Relaxed structures from a DFT study of the aqueous cleavage of the Si-Sn bond of SiF3-SnH3 (a cluster model of SiGeSn) by F⁻; 3 further explicit waters

They can include metastable forms and fragments. Learned potentials proposed many of the starting structures.

The products' complex (4 F, 9 H, 3 O, 1 Si and 1 Sn atoms, charge -1, singlet), relaxed in B3LYP-D4 in a continuum of water:
18
pbc="F F F"
F -2.521 -0.808 -2.086
Si -0.909 -1.114 -1.689
F -1.404 -2.016 -0.412
F -0.715 -1.907 -3.112
Sn -1.322 0.957 2.212
F 0.714 -1.549 -1.292
O 2.155 -0.716 0.868
O -0.603 0.497 -1.554
O 1.833 1.52 -0.75
H -1.845 1.486 3.756
H -2.685 0.64 1.229
H -0.406 -0.478 2.403
H 2.515 1.479 -1.437
H 1.536 -0.606 1.607
H -0.35 2.169 1.498
H 0.306 0.786 -1.304
H 1.622 -1.154 0.171
H 2.079 0.814 -0.108

An intermediate (4 F, 9 H, 3 O, 1 Si and 1 Sn atoms, charge -1, singlet), relaxed in B3LYP-D4 in a continuum of water:
18
pbc="F F F"
F 2.487 -1.845 0.123
Si 1.577 -0.867 -0.934
F 2.233 0.486 -0.247
F 2.469 -1.378 -2.213
Sn -0.593 -2.029 -0.146
F 0.671 0.159 -1.998
O 1.263 1.72 2.182
O -1.435 1.403 1.568
O -1.378 1.785 -1.158
H -0.929 -1.703 1.512
H -0.469 -3.743 -0.273
H -1.995 -1.564 -1.03
H 1.695 1.324 1.407
H 0.301 1.621 1.991
H -1.455 1.512 0.585
H -1.595 0.457 1.711
H -0.663 1.208 -1.497
H -2.185 1.454 -1.581

An intermediate (4 F, 9 H, 3 O, 1 Si and 1 Sn atoms, charge -1, singlet), relaxed in B3LYP-D4 in a continuum of water:
18
pbc="F F F"
F 2.361 -1.621 0.713
Si 1.641 -0.563 -0.404
F 3.088 0.29 -0.545
F 1.991 -1.567 -1.715
Sn -0.689 -1.776 0.036
F 0.879 0.598 -1.431
O 1.29 0.643 1.101
O -1.103 1.627 1.392
O -1.624 1.662 -1.285
H -0.588 -3.52 0.015
H -1.987 -1.496 -1.098
H -1.506 -1.506 1.556
H 1.915 1.389 1.132
H 0.357 1.034 1.212
H -1.625 0.913 1.793
H -1.423 1.678 0.455
H -0.737 1.273 -1.442
H -2.24 0.939 -1.486

An intermediate (4 F, 9 H, 3 O, 1 Si and 1 Sn atoms, charge -1, singlet), relaxed in B3LYP-D4 in a continuum of water:
18
pbc="F F F"
F -0.814 2.028 -1.571
Si -0.049 2.368 -0.171
F 1.143 3.21 -1.019
F -0.491 3.741 0.592
Sn 0.356 -2.683 -2.038
F -1.252 1.523 0.676
O 1.102 1.35 0.5
O -1.705 -1.158 1.086
O 0.802 -1.056 1.37
H 0.421 -0.886 -2.153
H -1.2 -2.58 -1.102
H 1.326 -2.617 -0.484
H 2.013 1.531 0.219
H -1.79 -0.214 0.838
H 0.97 -0.1 1.044
H -1.681 -1.647 0.231
H 1.088 -1.667 0.615
H -0.24 -1.145 1.366

An intermediate (4 F, 9 H, 3 O, 1 Si and 1 Sn atoms, charge -1, singlet), relaxed in B3LYP-D4 in a continuum of water:
18
pbc="F F F"
F 0.647 1.895 -2.373
Si -0.519 2.303 -1.247
F 0.213 3.729 -0.965
F -1.673 2.273 -2.395
Sn 0.126 -3.587 1.338
F -1.661 2.625 -0.07
O -1.096 0.149 1.793
O -0.094 0.9 -0.375
O 1.711 -0.733 -0.974
H -0.096 -2.148 2.428
H -0.942 -2.829 0.098
H 1.582 -2.794 0.59
H -0.719 -0.744 2.002
H -0.822 0.721 2.529
H -0.53 0.616 0.538
H 1.613 -1.52 -0.377
H 0.66 0.23 -0.666
H 1.601 -1.085 -1.873

A reactant or product on its own (3 F, 3 H, 1 Si and 1 Sn atoms, singlet), relaxed in B3LYP-D4 in a continuum of water:
8
pbc="F F F"
F 1.428 -1.895 -0.306
Si 1.18 -0.327 -0.04
F 2.034 0.405 -1.192
F 2 -0.024 1.311
Sn -1.304 0.361 0.045
H -2.051 -0.319 -1.328
H -1.344 2.065 0.016
H -1.942 -0.267 1.495
